Relaxed structures: R-3m Sb(0001) on Pmmn Cu3Al(001)

4 cells of Sb(0001) on 3 of Cu3Al(001), with [1-210] along [100]; the film is strained by +1.9% and −3.6% in the plane and +1.0% along its normal. The learned potential PET-MAD placed the film on the substrate, for up to three pairs of terminations. DFT then relaxed up to 6 Å on each side of the interface, with the rest of the substrate held and the rest of the film rigid, and the same atoms of each slab alone.

The interface (Al18Cu54Sb32), relaxed in r2SCAN+rVV10:
104
Lattice="4.1751 0 0 0 15.2882 0 0 0 40.32" pbc="T T F"
Cu 2.086 1.264 6.845
Cu 2.086 3.83 6.845
Cu 2.086 6.36 6.845
Cu 2.086 8.926 6.845
Cu 2.086 11.456 6.845
Cu 2.086 14.022 6.845
Al 4.174 2.549 7.367
Cu 0 5.094 7.446
Al 4.174 7.645 7.367
Cu 0 10.19 7.446
Al 4.174 12.741 7.367
Cu 0 15.286 7.446
Al 2.089 0 8.988
Cu 2.088 2.547 9.002
Al 2.089 5.096 8.988
Cu 2.088 7.643 9.002
Al 2.089 10.192 8.988
Cu 2.088 12.739 9.002
Cu 0 1.281 9.693
Cu 4.175 3.815 9.694
Cu 0 6.377 9.693
Cu 4.175 8.911 9.694
Cu 0 11.474 9.693
Cu 4.175 14.007 9.694
Cu 2.088 1.276 11.174
Cu 2.088 3.819 11.172
Cu 2.088 6.372 11.174
Cu 2.088 8.915 11.172
Cu 2.088 11.468 11.174
Cu 2.088 14.011 11.172
Cu 0 0 11.902
Al 0 2.548 11.915
Cu 0 5.096 11.902
Al 0 7.644 11.915
Cu 0 10.192 11.902
Al 0 12.74 11.915
Al 2.088 0 13.368
Cu 2.088 2.548 13.381
Al 2.088 5.096 13.368
Cu 2.088 7.644 13.381
Al 2.088 10.192 13.368
Cu 2.088 12.74 13.381
Cu 0 1.261 14.138
Cu 0 3.832 14.126
Cu 4.175 6.37 14.146
Cu 0 11.466 14.138
Cu 4.175 8.914 14.15
Cu 4.175 14.014 14.151
Cu 2.087 1.274 15.583
Cu 2.087 3.822 15.574
Cu 2.086 6.385 15.629
Cu 2.086 8.912 15.599
Cu 2.087 11.468 15.591
Cu 2.086 14.002 15.638
Al 4.174 2.551 16.317
Cu 4.174 5.104 16.338
Cu 4.173 10.194 16.32
Al 4.173 7.644 16.401
Al 4.174 12.729 16.386
Cu 4.174 15.274 16.36
Al 2.086 0.042 17.838
Cu 2.086 2.551 17.831
Al 2.085 5.065 17.818
Al 2.085 10.191 17.822
Cu 2.085 7.668 17.923
Cu 2.086 12.716 17.907
Cu 4.174 1.281 18.506
Cu 4.173 3.829 18.497
Cu 4.173 8.929 18.544
Cu 4.173 11.458 18.546
Cu 4.17 6.349 18.629
Cu 4.171 14.015 18.629
Sb 2.075 6.436 20.43
Sb 2.075 13.845 20.438
Sb 4.155 2.59 20.771
Sb 4.157 10.188 20.852
Sb 4.16 0.021 22.16
Sb 2.067 3.974 22.208
Sb 4.16 7.691 22.299
Sb 2.069 11.53 22.303
Sb 2.069 1.371 24.377
Sb 2.07 8.997 24.403
Sb 4.156 5.199 24.48
Sb 4.156 12.865 24.482
Sb 4.156 2.722 26
Sb 2.069 6.544 26
Sb 4.156 10.366 26
Sb 2.069 14.188 26
Sb 4.157 0.155 28.282
Sb 2.07 3.977 28.282
Sb 4.157 7.799 28.282
Sb 2.07 11.621 28.282
Sb 2.07 1.467 29.791
Sb 4.158 5.289 29.791
Sb 2.07 9.111 29.791
Sb 4.158 12.933 29.791
Sb 4.16 2.827 32.142
Sb 2.072 6.649 32.142
Sb 4.16 10.471 32.142
Sb 2.072 14.293 32.142
Sb 4.16 0.315 33.664
Sb 2.073 4.137 33.664
Sb 4.16 7.959 33.664
Sb 2.073 11.781 33.664

The strained slab of R-3m Sb(0001) alone (Sb32), relaxed in r2SCAN+rVV10:
32
Lattice="4.1751 0 0 0 15.2882 0 0 0 26.88" pbc="T T F"
Sb 4.146 2.502 6.89
Sb 2.059 6.322 6.89
Sb 4.147 10.143 6.891
Sb 2.059 13.967 6.893
Sb 2.059 3.803 8.42
Sb 4.147 7.623 8.42
Sb 2.06 11.445 8.419
Sb 4.147 15.27 8.42
Sb 2.06 1.363 10.777
Sb 4.147 5.184 10.777
Sb 2.06 9.006 10.776
Sb 4.147 12.829 10.776
Sb 4.147 2.679 12.299
Sb 2.06 6.501 12.299
Sb 4.147 10.323 12.299
Sb 2.06 14.145 12.299
Sb 4.148 0.112 14.582
Sb 2.061 3.934 14.582
Sb 4.148 7.756 14.582
Sb 2.061 11.578 14.582
Sb 2.061 1.424 16.09
Sb 4.149 5.246 16.09
Sb 2.061 9.068 16.09
Sb 4.149 12.89 16.09
Sb 4.151 2.784 18.442
Sb 2.063 6.606 18.442
Sb 4.151 10.428 18.442
Sb 2.063 14.25 18.442
Sb 4.152 0.272 19.964
Sb 2.064 4.094 19.964
Sb 4.152 7.916 19.964
Sb 2.064 11.738 19.964

The interface (Al18Cu54Sb32), relaxed in r2SCAN+rVV10:
104
Lattice="4.1751 0 0 0 15.2882 0 0 0 40.32" pbc="T T F"
Cu 2.089 2.546 6.845
Al 2.087 5.094 6.8
Cu 2.089 7.642 6.845
Al 2.087 10.19 6.8
Cu 2.089 12.738 6.845
Al 2.087 15.286 6.8
Cu 0 1.275 7.446
Cu 0.001 3.814 7.446
Cu 0 6.371 7.446
Cu 0.001 8.91 7.446
Cu 0 11.468 7.446
Cu 0.001 14.006 7.446
Cu 2.086 1.273 8.992
Cu 2.088 3.821 8.992
Cu 2.086 6.369 8.992
Cu 2.088 8.917 8.992
Cu 2.086 11.465 8.992
Cu 2.088 14.013 8.992
Cu 0 -0.001 9.677
Al 4.175 2.548 9.7
Cu 0 5.095 9.677
Al 4.175 7.644 9.7
Cu 0 10.191 9.677
Al 4.175 12.74 9.7
Al 2.087 0 11.185
Cu 2.088 2.547 11.182
Al 2.087 5.096 11.185
Cu 2.088 7.643 11.182
Al 2.087 10.192 11.185
Cu 2.088 12.739 11.182
Cu 0 1.27 11.917
Cu 0 3.826 11.917
Cu 0 6.366 11.917
Cu 0 8.923 11.917
Cu 0 11.462 11.917
Cu 0 14.019 11.917
Cu 2.088 1.278 13.367
Cu 2.088 3.818 13.367
Cu 2.088 6.374 13.367
Cu 2.088 8.914 13.367
Cu 2.088 11.47 13.367
Cu 2.088 14.01 13.367
Al 0 2.543 14.126
Cu 0 5.095 14.103
Al 0 7.643 14.138
Cu 0 10.196 14.123
Al 0 12.735 14.149
Cu 0 15.278 14.131
Cu 2.087 2.556 15.603
Al 2.087 5.094 15.605
Cu 2.087 7.627 15.627
Al 2.087 10.191 15.595
Al 2.087 15.284 15.6
Cu 2.087 12.738 15.659
Cu 4.175 1.264 16.332
Cu 0 3.833 16.333
Cu 4.175 8.928 16.329
Cu 0 6.334 16.356
Cu 4.175 11.454 16.384
Cu 4.175 14.01 16.396
Cu 2.087 1.29 17.801
Cu 2.087 8.9 17.819
Cu 2.087 3.798 17.858
Cu 2.087 6.378 17.891
Cu 2.087 11.421 17.866
Cu 2.087 14.054 17.884
Cu 4.174 0.016 18.529
Al 4.175 2.55 18.484
Al 4.175 7.634 18.458
Cu 4.174 10.167 18.535
Cu 4.174 5.077 18.603
Al 4.173 12.72 18.584
Sb 2.086 5.036 20.387
Sb 2.085 12.718 20.517
Sb 4.171 1.115 20.913
Sb 4.172 9.046 20.908
Sb 2.084 2.618 22.226
Sb 4.173 6.43 22.176
Sb 2.084 10.378 22.364
Sb 4.172 13.977 22.478
Sb 2.083 0.052 24.455
Sb 2.084 7.727 24.477
Sb 4.172 3.905 24.564
Sb 4.172 11.556 24.591
Sb 4.172 1.431 26.087
Sb 2.084 5.253 26.087
Sb 4.172 9.075 26.087
Sb 2.084 12.897 26.087
Sb 2.085 2.685 28.369
Sb 4.173 6.507 28.369
Sb 2.085 10.329 28.369
Sb 4.173 14.151 28.369
Sb 2.085 0.175 29.877
Sb 4.173 3.997 29.877
Sb 2.085 7.819 29.877
Sb 4.173 11.641 29.877
Sb 0 1.535 32.229
Sb 2.088 5.358 32.229
Sb 0 9.18 32.229
Sb 2.088 13.002 32.229
Sb 2.088 2.846 33.751
Sb 0.001 6.668 33.751
Sb 2.088 10.49 33.751
Sb 0.001 14.312 33.751
